Relaxed surfaces of Sb5Al5ILi (R3m)

Miller indices refer to the conventional cell with roughly a = 4.3 Å, c = 63.0 Å. A slab's termination, or an adsorbate's site, needn't be the most stable one. Unless it was free, the lattice is the bulk crystal's, which may come from another functional.

A (11-26) slab (25 Al, 5 I, 5 Li and 25 Sb atoms), relaxed in r2SCAN+rVV10 with the first 25 atoms held:
60
Lattice="7.5016 0 0 2.5005 21.7843 0 0 0 26.3203" pbc="T T F"
Li 7.502 19.278 11.036
Sb 3.751 10.236 11.412
Sb 2.501 20.995 11.385
Al 2.501 0.187 11.583
Al 6.251 11.103 11.588
Sb 2.501 2.813 12.115
Sb 6.251 13.736 12.122
Al 5.001 3.676 12.291
Al 8.752 14.585 12.294
Sb 5.001 6.308 12.825
I 8.752 17.146 12.813
Al 7.502 7.175 13
Li 3.751 18.847 13.159
Sb 7.502 9.806 13.534
Sb 6.251 20.564 13.507
Al 2.501 10.673 13.71
Al 8.752 21.54 13.705
Sb 6.251 2.382 14.238
Sb 2.501 13.305 14.244
Al 1.25 3.246 14.413
Al 5.001 14.155 14.416
Sb 1.25 5.878 14.947
I 5.001 16.715 14.936
Al 3.751 6.744 15.123
Li 7.502 18.417 15.281
Sb 0.038 0.054 7.082
Sb 2.373 3.832 7.633
Al 2.147 1.208 8.03
Sb 4.827 7.336 8.326
Al 4.63 4.698 8.637
Li 3.8 20.139 8.906
Sb 7.237 10.825 9.103
Al 7.084 8.182 9.347
Sb 6.34 21.39 9.324
Al 6.357 0.582 9.358
Sb 2.141 14.304 9.766
Sb 6.296 3.209 10.005
Al 1.311 4.093 10.065
Al 2.011 11.661 10.062
I 5.04 17.457 10.36
Sb 1.288 6.717 10.707
Al 4.46 14.97 10.677
Al 3.809 7.599 10.783
Al 4.61 21.574 15.304
Sb 3.765 9.375 15.649
Sb 2.465 20.14 15.635
Al 6.306 10.161 15.913
Al 4.564 3.225 16.058
Sb 6.257 12.83 16.341
Sb 2.272 2.073 16.619
Al 8.781 13.678 16.621
Al 7.053 6.677 16.778
Li 3.237 17.76 16.816
I 8.491 16.279 17.133
Sb 4.754 5.55 17.32
Al 2.025 10.142 17.459
Sb 7.278 8.97 18.098
Al 4.422 13.542 18.077
Sb 2.198 12.44 18.802
I 4.752 15.858 19.069

A (11-20) slab (25 Al, 5 I, 5 Li and 25 Sb atoms), relaxed in r2SCAN+rVV10:
60
Lattice="7.5016 0 0 2.5005 21.3494 0 0 0 22.9421" pbc="T T F"
Sb 2.381 3.85 6.846
Sb 4.875 7.394 6.833
Sb 7.37 10.911 6.843
Sb 2.314 14.453 6.814
I 5.175 17.687 6.858
Sb 0.024 0.127 7.031
Al 4.662 4.873 7.648
Al 7.163 8.384 7.642
Al 2.147 11.927 7.64
Al 4.633 15.328 7.605
Li 7.949 19.756 7.607
Al 2.172 1.362 7.729
Li 3.774 19.902 9.081
Al 6.398 1.053 9.238
Al 1.35 4.56 9.214
Al 3.858 8.119 9.199
Al 6.364 11.651 9.208
Al 8.868 15.195 9.2
Sb 3.866 0.059 9.299
Sb 6.324 3.73 9.31
Sb 1.342 7.246 9.303
Sb 3.837 10.802 9.297
Sb 6.342 14.337 9.317
I 8.957 17.819 9.355
Sb 0.033 0.081 11.471
Al 2.559 0.999 11.471
Sb 2.537 3.705 11.471
Al 5.049 4.614 11.471
Sb 5.031 7.303 11.471
Al 7.567 8.13 11.471
Sb 7.544 10.821 11.471
Al 2.568 11.681 11.471
Sb 2.539 14.371 11.471
Al 5.064 15.228 11.471
I 5.129 17.829 11.471
Li 7.616 19.609 11.471
Sb 3.866 0.059 13.643
Sb 6.324 3.73 13.632
Sb 1.342 7.246 13.639
Sb 3.837 10.802 13.645
Sb 6.342 14.337 13.625
I 8.957 17.819 13.587
Al 6.398 1.053 13.704
Al 1.35 4.56 13.728
Al 3.858 8.119 13.743
Al 6.364 11.651 13.734
Al 8.868 15.195 13.742
Li 3.774 19.902 13.861
Al 2.172 1.362 15.213
Al 4.662 4.873 15.294
Al 7.163 8.384 15.3
Al 2.147 11.927 15.302
Al 4.633 15.328 15.337
Li 7.949 19.756 15.335
Sb 0.024 0.127 15.911
Sb 2.381 3.85 16.096
Sb 4.875 7.394 16.109
Sb 7.37 10.911 16.099
Sb 2.314 14.453 16.128
I 5.175 17.687 16.085

A (11-23) slab (25 Al, 5 I, 5 Li and 25 Sb atoms), relaxed in r2SCAN+rVV10 with the first 22 atoms held:
60
Lattice="7.5016 0 0 -1.2503 21.459 0 0 0 24.8771" pbc="T T F"
Sb 0 10.391 10.562
Al 2.501 11.272 10.652
Sb 2.501 13.944 10.923
Al 5.001 14.807 11.01
I 5.001 17.406 11.274
Li 0 19.133 11.449
Sb 2.501 20.876 11.626
Al 6.251 0.408 11.726
Sb 6.251 3.074 11.997
Al 1.25 3.951 12.086
Sb 1.25 6.623 12.357
Al 3.751 7.502 12.446
Sb 3.751 10.173 12.717
Al 6.251 11.053 12.806
Sb 6.251 13.725 13.077
Al 1.25 14.588 13.165
I 1.25 17.187 13.428
Li 3.751 18.914 13.603
Sb 6.251 20.657 13.78
Al 2.501 0.189 13.881
Sb 2.501 2.855 14.151
Al 5.001 3.732 14.24
Sb 2.531 21.416 7.207
Sb 6.095 3.714 7.408
Li 0.43 19.806 7.654
Sb 1.071 7.225 7.775
Al 5.912 1.155 8.028
Sb 3.491 10.751 8.2
Al 0.877 4.634 8.323
Sb 5.882 14.272 8.511
Al 3.344 8.147 8.693
I 1.463 17.39 8.779
Al 5.778 11.669 9.056
Al 0.714 14.984 9.337
Li 3.722 19.821 9.251
Al 2.644 0.653 9.513
Sb -1.165 21.157 9.469
Sb 2.545 3.311 9.846
Al 5.067 4.173 9.844
Sb 5.044 6.839 10.203
Al 0.062 7.716 10.206
Sb 5.035 6.405 14.497
Al 0.058 7.251 14.683
Sb 0.036 9.938 14.86
Al 2.56 10.797 15.043
Sb 2.551 13.49 15.207
Al 5.796 0.35 15.44
Al 5.076 14.407 15.419
I 5.041 16.991 15.628
Li 0.262 18.606 15.699
Al 0.812 3.845 15.891
Sb 2.448 20.401 15.879
Al 3.343 7.357 16.264
Sb 6.014 2.761 16.536
Al 5.833 10.889 16.615
Sb 1.058 6.271 16.96
Al 0.766 14.305 16.952
Sb 3.558 9.79 17.313
Sb 5.989 13.312 17.692
I 1.299 16.621 17.809

A (1 0 -1 25) slab (50 Al, 10 I, 10 Li and 50 Sb atoms), relaxed in r2SCAN+rVV10 with the first 40 atoms held:
120
Lattice="8.6621 0 0 -2.1655 37.852 0 0 0 24.8577" pbc="T T F"
Al 0 20.904 10.512
Al 4.331 20.904 10.512
Sb 2.166 19.31 10.629
Sb 6.497 19.31 10.629
Li 0 17.289 11.371
Li 4.331 17.289 11.371
Al 0 10.707 12.141
Al 4.331 10.707 12.141
I 2.166 15.277 12.099
I 6.497 15.277 12.099
Sb 2.166 9.185 12.152
Sb 6.497 9.185 12.152
Sb 2.166 3.042 12.28
Sb 6.497 3.042 12.28
Al 0 4.573 12.254
Al 4.331 4.573 12.254
Sb 0 34.751 12.406
Sb 4.331 34.751 12.406
Al 2.166 36.282 12.381
Al 6.497 36.282 12.381
Sb 0 28.61 12.53
Sb 4.331 28.61 12.53
Al 2.166 30.139 12.508
Al 6.497 30.139 12.508
Al 2.166 24.001 12.628
Al 6.497 24.001 12.628
Sb 0 22.407 12.745
Sb 4.331 22.407 12.745
Li 2.166 20.386 13.487
Li 6.497 20.386 13.487
I 0 18.375 14.215
I 4.331 18.375 14.215
Sb 0 12.283 14.267
Sb 4.331 12.283 14.267
Al 2.166 13.804 14.257
Al 6.497 13.804 14.257
Sb 0 6.139 14.395
Sb 4.331 6.139 14.395
Al 2.166 7.67 14.37
Al 6.497 7.67 14.37
Sb 2.164 2.713 7.65
Sb 6.498 2.713 7.65
I 2.258 8.903 7.773
I 6.404 8.903 7.773
Sb -0.001 34.463 7.778
Sb 4.331 34.463 7.778
Sb -0.001 28.339 7.89
Sb 4.332 28.339 7.89
Sb 0.002 22.131 8.102
Sb 4.33 22.131 8.102
Li 0 10.254 8.155
Sb 4.331 16.12 8.256
Al 0 3.986 8.402
Al 4.331 3.979 8.399
Sb 0 16.034 8.358
Al 2.165 35.737 8.531
Al 6.496 35.74 8.533
Al 2.166 29.612 8.651
Al 6.497 29.613 8.658
Al 2.166 23.437 8.83
Al 6.496 23.44 8.82
Al 2.151 17.433 8.859
Al 6.511 17.433 8.857
Li 2.331 14.398 9.39
Li 6.333 14.399 9.388
I 4.331 12.144 9.945
Sb 0 6.071 10.028
Sb 4.331 6.059 10.031
Al 2.172 7.578 10.017
Al 6.49 7.578 10.017
I 0 12.255 9.982
Al 2.165 1.494 10.063
Al 6.497 1.494 10.063
Al 0.001 33.216 10.17
Al 4.33 33.216 10.17
Sb 2.165 37.803 10.177
Sb 6.496 37.806 10.179
Al -0.003 27.093 10.287
Al 4.334 27.093 10.287
Sb 2.165 31.674 10.305
Sb 6.496 31.679 10.312
Sb 2.166 25.542 10.428
Sb 6.497 25.537 10.415
Sb 0 0.06 14.508
Sb 4.331 0.06 14.508
Al 2.165 1.607 14.577
Al 6.497 1.607 14.577
Sb 2.166 31.802 14.612
Al -0.031 26.963 14.684
Al 4.362 26.964 14.684
Sb 6.497 31.73 14.67
Al -0.016 33.319 14.71
Al 4.347 33.319 14.71
Sb 2.166 25.421 14.867
Sb 6.496 25.37 14.932
Li -0.04 22.457 15.61
Li 4.371 22.457 15.611
Al 0 16.361 15.745
Al 4.331 16.357 15.741
Al 0 10.222 15.931
Al 4.331 10.231 15.935
Al 0 4.146 16.124
Al 4.331 4.145 16.125
Al 2.166 35.915 16.233
Al 6.497 35.921 16.239
Al 6.497 29.661 16.318
Al 2.166 29.771 16.264
I 6.497 21.02 16.364
I 2.166 21.112 16.352
Sb 2.165 15.139 16.574
Sb 6.497 15.138 16.574
Sb 2.167 8.987 16.729
Sb 6.495 8.987 16.729
Sb 2.165 2.912 16.938
Sb 6.497 2.912 16.938
Sb 0.033 28.459 17.036
Sb 4.298 28.46 17.036
Sb -0.002 34.669 17.043
Sb 4.333 34.669 17.043
Li 2.166 26.531 17.337

A (1 1 -2 15) slab (30 Al, 6 I, 6 Li and 30 Sb atoms), relaxed in r2SCAN+rVV10 with the first 29 atoms held:
72
Lattice="7.5016 0 0 -1.2503 23.9382 0 0 0 26.4904" pbc="T T F"
Sb 1.25 15.527 11.003
Al 2.501 20.476 11.084
Sb 2.501 11.27 11.271
Al 3.751 16.313 11.401
I 1.25 7.179 11.625
Al 5.001 12.158 11.722
Sb 2.501 3.097 11.983
Sb 2.501 22.871 12.299
Al 5.001 3.87 12.375
Li 3.751 8.728 12.41
Sb 3.751 18.709 12.616
Al 5.001 23.66 12.699
Sb 5.001 14.548 12.934
Al 6.251 19.497 13.016
Sb 6.251 10.29 13.203
Al 0 15.334 13.333
I 5.001 6.2 13.556
Al 1.25 11.179 13.653
Sb 6.251 2.117 13.914
Sb 6.251 21.891 14.23
Al 1.25 2.89 14.306
Li 0 7.748 14.342
Sb 0 17.729 14.547
Al 1.25 22.68 14.63
Sb 1.25 13.568 14.865
Al 2.501 18.517 14.947
Sb 2.501 9.311 15.134
Al 3.751 14.354 15.264
I 1.25 5.22 15.488
Sb 1.454 16.747 6.976
Sb 2.268 13.952 7.311
Sb 2.53 4.258 7.906
Al 3.359 18.154 8.118
Sb 3.413 1.461 8.21
Al 4.611 14.14 8.469
Sb 3.385 20.805 8.507
Al 4.592 5.402 8.938
Li 3.981 10.632 9.065
Sb 5.19 16.605 9.111
I 5.045 7.918 9.16
Sb 6.231 12.231 9.256
Al 0.24 17.242 9.332
Al 5.763 1.607 9.355
Al 5.74 21.206 9.545
Al 1.265 13.196 9.75
Sb 6.449 4.036 10.112
Sb 6.224 23.76 10.274
Al 1.478 4.857 10.351
Sb 0.026 19.616 10.611
Al 2.531 0.743 10.695
Li 0.01 9.958 10.773
Al 4.948 10.357 15.627
Sb 2.535 1.131 15.835
Sb 2.524 20.929 16.15
Li 4.044 7.206 16.195
Al 5.091 1.794 16.35
Sb 3.837 16.736 16.399
Al 5.085 21.615 16.675
Al 0.641 10.466 16.92
Sb 6.368 8.491 16.962
Sb 4.741 12.597 16.998
Al -0.144 13.065 17.091
Al 6.345 17.431 17.069
I 4.864 4.205 17.426
Li 7.012 5.887 17.54
Al 0.751 1.266 17.784
Al 0.963 19.497 17.797
Al 1.743 17.012 17.969
Sb 4.783 23.934 18.066
Sb 5.985 19.809 18.409
Sb -0.147 15.387 18.601
I 1.182 3.214 19.319

A (11-29) slab (25 Al, 5 I, 5 Li and 25 Sb atoms), relaxed in r2SCAN+rVV10 with the first 25 atoms held:
60
Lattice="7.5016 0 0 -1.2503 22.316 0 0 0 25.9718" pbc="T T F"
Li 3.751 19.449 10.773
Sb 1.25 6.368 11.32
Sb 2.501 13.829 11.327
Sb 6.251 21.125 11.283
Al 3.751 7.214 11.577
Al 5.001 14.658 11.579
Al 1.25 22.078 11.573
I 5.001 17.157 12.34
Sb 2.501 2.325 12.354
Sb 3.751 9.782 12.359
Al 5.001 3.169 12.61
Al 6.251 10.629 12.617
Li 0 18.818 12.845
Sb 5.001 5.738 13.392
Sb 6.251 13.198 13.399
Sb 2.501 20.494 13.355
Al 0 6.583 13.649
Al 5.001 21.447 13.645
Al 1.25 14.028 13.651
Sb 6.251 1.695 14.425
Sb 0 9.152 14.431
I 1.25 16.527 14.411
Al 1.25 2.538 14.682
Al 2.501 9.998 14.688
Li 3.751 18.188 14.917
Sb -1.158 22.224 7.151
Sb 2.351 3.754 7.996
Al 2.145 1.102 8.158
Li 0.144 20.275 8.785
Al 4.6 4.532 9.089
Sb 4.759 7.179 9.09
Sb 5.87 14.386 9.134
Sb 2.599 21.726 9.28
Al 6.362 0.37 9.413
Al 7.038 7.955 10.119
Sb -0.331 10.602 10.066
Al 0.543 15.173 10.078
I 1.338 17.695 10.065
Sb 6.292 2.925 10.287
Al 1.3 3.816 10.445
Al 1.98 11.226 11.068
Al 0.83 21.292 15.218
Sb 2.528 12.555 15.494
Sb 6.179 19.879 15.467
Sb 1.14 5.142 15.574
Al 3.772 6.021 15.655
Al 5.114 13.243 15.835
Al 4.447 2.333 16.264
Li -0.53 17.34 16.361
Sb 3.839 8.57 16.516
I 4.771 15.798 16.586
Sb 2.201 1.117 16.765
Al 6.429 9.348 16.882
Al 0.721 13.03 17.347
Al 6.764 5.78 17.423
Sb 4.468 4.57 17.8
Al 2.136 6.927 17.755
Sb 6.024 11.817 17.929
I 1.036 15.293 18.462
Sb -0.075 7.806 18.92

A (1 0 -1 25) slab (25 Al, 5 I, 5 Li and 25 Sb atoms), relaxed in r2SCAN+rVV10 with the first 23 atoms held:
60
Lattice="4.331 0 0 -2.1655 37.852 0 0 0 24.1293" pbc="T T F"
Li 2.166 30.363 10.643
Sb 0 22.259 11.423
Al 2.166 23.781 11.413
I 0 28.351 11.371
Al 2.166 17.647 11.526
Sb 0 16.116 11.552
Sb 0 9.973 11.677
Al 2.166 11.504 11.653
Sb 0 3.832 11.802
Al 2.166 5.361 11.78
Al 0 37.075 11.899
Sb 2.166 35.481 12.017
Li 0 33.46 12.758
Sb 2.166 25.357 13.539
Al 0 26.878 13.528
I 2.166 31.449 13.487
Al 0 20.744 13.642
Sb 2.166 19.213 13.667
Sb 2.166 13.07 13.793
Al 0 14.601 13.768
Sb 2.166 6.929 13.918
Al 0 8.458 13.895
Al 0 2.32 14.015
Sb 0 15.81 6.94
Sb 0 9.69 7.056
I 0 22.009 7.087
Sb 0 3.574 7.202
Sb 2.166 35.329 7.256
Al 2.166 17.1 7.705
Al 2.166 10.974 7.819
Sb 2.166 29.247 7.759
Al 2.166 4.847 7.966
Al 0 36.594 8.028
Al 0 30.604 8.266
Li 0 27.304 8.708
Al 0 20.703 9.225
I 2.166 25.233 9.243
Al 0 14.593 9.328
Sb 2.166 19.164 9.338
Al 0 8.459 9.441
Sb 2.166 13.034 9.462
Al 0 2.3 9.571
Sb 2.166 6.919 9.603
Sb 2.166 0.771 9.723
Al 2.166 34.126 9.666
Sb 0 32.562 9.992
Sb 2.166 0.727 14.157
Li 2.166 35.422 14.829
Al 2.166 29.424 15.021
Al 2.166 23.318 15.224
Al 2.166 17.191 15.354
Al 2.166 11.053 15.479
Al 2.166 5.005 15.656
I 0 34.183 15.698
Sb 0 28.219 15.85
Sb 0 22.061 16.008
Sb 0 15.922 16.125
Sb 0 9.778 16.25
Sb 0 3.761 16.45
Li 2.166 1.789 16.585

A (1 0 -1 22) slab (50 Al, 10 I, 10 Li and 50 Sb atoms), relaxed in r2SCAN+rVV10 with the first 40 atoms held:
120
Lattice="8.6621 0 0 0 34.8191 0 0 0 25.7791" pbc="T T F"
Sb 0 11.65 10.929
Sb 4.331 11.65 10.929
Al 2.166 13.18 10.997
Al 6.497 13.18 10.997
Li 2.166 32.065 11.135
Li 6.497 32.065 11.135
Sb 0 17.789 11.176
Sb 4.331 17.789 11.176
Al 2.166 19.319 11.244
Al 6.497 19.319 11.244
Sb 0 23.929 11.422
Sb 4.331 23.929 11.422
Al 2.166 25.448 11.504
Al 6.497 25.448 11.504
I 0 30.013 11.74
I 4.331 30.013 11.74
Sb 2.166 2.271 12.817
Sb 6.497 2.271 12.817
Al 0 3.869 12.797
Al 4.331 3.869 12.797
Sb 2.166 8.475 12.98
Sb 6.497 8.475 12.98
Al 0 10.003 13.05
Al 4.331 10.003 13.05
Sb 2.166 14.613 13.229
Sb 6.497 14.613 13.229
Al 0 16.143 13.297
Al 4.331 16.143 13.297
Li 0 0.209 13.435
Li 4.331 0.209 13.435
Sb 2.166 20.752 13.476
Sb 6.497 20.752 13.476
Al 0 22.282 13.544
Al 4.331 22.282 13.544
Sb 2.166 26.892 13.722
Sb 6.497 26.892 13.722
Al 0 28.411 13.803
Al 4.331 28.411 13.803
I 2.166 32.976 14.039
I 6.497 32.976 14.039
I 0.002 23.927 7.281
Sb 6.497 2.417 8.043
Sb 2.166 2.416 8.067
Sb 2.165 31.157 8.188
Sb 6.497 31.159 8.19
Sb 2.166 8.461 8.34
Sb 6.497 8.457 8.342
Sb 2.166 14.536 8.673
Sb 6.497 14.537 8.673
Al 0.001 32.463 8.787
Al 4.33 32.462 8.785
Al 4.336 3.628 8.911
Al 8.657 3.628 8.911
Sb 2.123 20.698 8.977
Sb 6.539 20.698 8.977
Li 0 29.105 9.012
Li 4.332 29.117 9.028
Al 0 9.693 9.169
Al 4.332 9.693 9.169
Al 0 22.303 9.247
I 2.184 27.058 9.439
I 6.478 27.058 9.438
Al 0 15.801 9.462
Al 4.331 15.802 9.464
Al 4.331 21.881 9.659
Al 2.166 1.048 10.378
Al 6.497 1.08 10.381
Sb 4.337 34.31 10.644
Sb 8.656 34.311 10.644
Sb 0.002 5.551 10.725
Sb 4.33 5.552 10.725
Al 2.166 7.092 10.652
Al 6.497 7.09 10.655
Al 6.497 6.813 15.046
Sb 0.01 5.233 15.13
Sb 4.322 5.233 15.131
Al 2.166 6.83 15.082
Sb 0.006 11.527 15.261
Sb 4.324 11.527 15.261
Li 2.167 3.268 15.406
Al 2.165 13.093 15.44
Al 6.497 13.083 15.445
Sb 4.331 17.647 15.52
Sb 0 17.651 15.519
Al 2.167 19.209 15.676
Al 6.495 19.209 15.676
Sb 0 23.764 15.788
Sb 4.331 23.768 15.78
Al 2.163 25.309 15.921
Al 6.499 25.309 15.921
Sb -0.001 29.895 16.011
Sb 4.332 29.898 16.009
Li 6.499 3.347 16.103
Al 2.165 31.408 16.177
Al 6.497 31.411 16.176
I 0.03 1.258 16.431
I 4.302 1.259 16.434
Al 0.053 9.438 16.818
Al 4.277 9.438 16.818
Al 0 15.567 17.115
Al 4.331 15.564 17.117
Sb 6.496 8.179 17.45
Al 0 21.676 17.392
Al 4.331 21.673 17.384
Sb 2.165 8.049 17.542
Al 0 27.788 17.616
Al 4.331 27.792 17.615
Al 0.005 33.899 17.759
Al 4.326 33.897 17.757
Li 4.852 5.783 17.857
Li 8.15 5.786 17.856
Sb 2.165 14.254 17.854
Sb 6.498 14.253 17.854
Sb 2.166 20.368 18.109
Sb 6.496 20.368 18.109
Sb 2.167 26.503 18.344
Sb 6.495 26.504 18.344
Sb 2.165 32.656 18.545
Sb 6.497 32.671 18.538
I 6.502 3.945 18.888

A (0001) slab (5 Al, 1 I, 1 Li and 5 Sb atoms), relaxed in r2SCAN+rVV10 with the first 6 atoms held:
12
Lattice="4.331 0 0 -2.1655 3.7508 0 0 0 33.8934" pbc="T T F"
Sb 2.166 1.25 12.568
Al 0 0 13.449
Sb 0 0 16.135
Al 0 2.501 17.018
Sb 0 2.501 19.703
Al 2.166 1.25 20.588
Li 0 0 7.755
Sb 0 2.501 8.868
Al 2.166 1.25 9.934
Sb 2.166 1.25 23.23
Al 0 0 24.186
I 0 0 26.673

A (01-15) slab (30 Al, 6 I, 6 Li and 30 Sb atoms), relaxed in r2SCAN+rVV10 with the first 26 atoms held:
72
Lattice="8.6621 0 0 2.1655 22.2458 0 0 0 25.079" pbc="T T F"
Li 2.166 17.824 10.74
Li 6.497 17.824 10.74
Sb 2.166 1.138 11.065
Sb 6.497 1.138 11.065
Al 4.331 5.761 11.116
Al 8.662 5.761 11.116
Sb 4.331 8.337 11.87
Sb 8.662 8.337 11.87
Al 2.166 12.948 11.917
Al 6.497 12.948 11.917
Sb 4.331 19.154 12.432
Sb 8.662 19.154 12.432
Al 4.331 1.633 12.513
Al 8.662 1.633 12.513
I 2.166 15.455 12.652
I 6.497 15.455 12.652
Sb 4.331 4.21 13.267
Sb 8.662 4.21 13.267
Al 2.166 8.835 13.319
Al 6.497 8.835 13.319
Al 2.166 19.758 13.912
Al 6.497 19.758 13.912
Sb 2.166 11.413 14.074
Sb 6.497 11.413 14.074
Li 4.331 16.77 14.339
Li 8.662 16.77 14.339
Li 8.657 21.643 6.956
Sb 4.344 1.336 7.517
Sb 8.651 1.309 7.492
Sb 2.202 9.607 7.994
Sb 6.472 9.635 8.04
Al 1.303 7.195 8.393
Al 7.364 7.213 8.409
Sb 2.16 20.798 8.642
Sb 6.497 20.805 8.643
Al 2.146 2.329 8.754
Al 6.519 2.372 8.779
I 4.414 16.759 8.805
I 8.595 16.78 8.821
Al 3.439 14.428 9.187
Al 9.576 14.449 9.197
Al 8.689 9.775 9.538
Sb 2.19 5.039 9.628
Sb 6.468 5.058 9.635
Al 4.317 9.715 9.57
Al 4.328 20.888 10.283
Al 8.66 20.886 10.303
Sb 4.366 12.375 10.462
Sb 8.628 12.401 10.466
Sb 4.326 0.023 14.548
Sb 8.66 0.152 14.672
Al 6.448 4.262 14.821
Al 2.221 4.38 14.852
Sb 6.494 6.997 15.363
Sb 2.17 7.227 15.543
Al 4.384 11.799 15.594
Al 8.61 11.801 15.593
Al 6.412 0.435 16.133
Al 2.241 0.452 16.129
Sb 2.168 18.422 16.248
I 4.215 14.396 16.264
I 8.787 14.4 16.259
Sb 6.491 18.467 16.28
Al 4.463 8.28 16.41
Al 8.532 8.282 16.394
Al 4.295 20.1 16.638
Al 8.695 20.087 16.63
Li 6.5 15.741 16.835
Sb 2.857 2.944 17.083
Sb 5.804 2.923 17.094
Sb 5.034 10.432 17.817
Sb 7.964 10.429 17.814
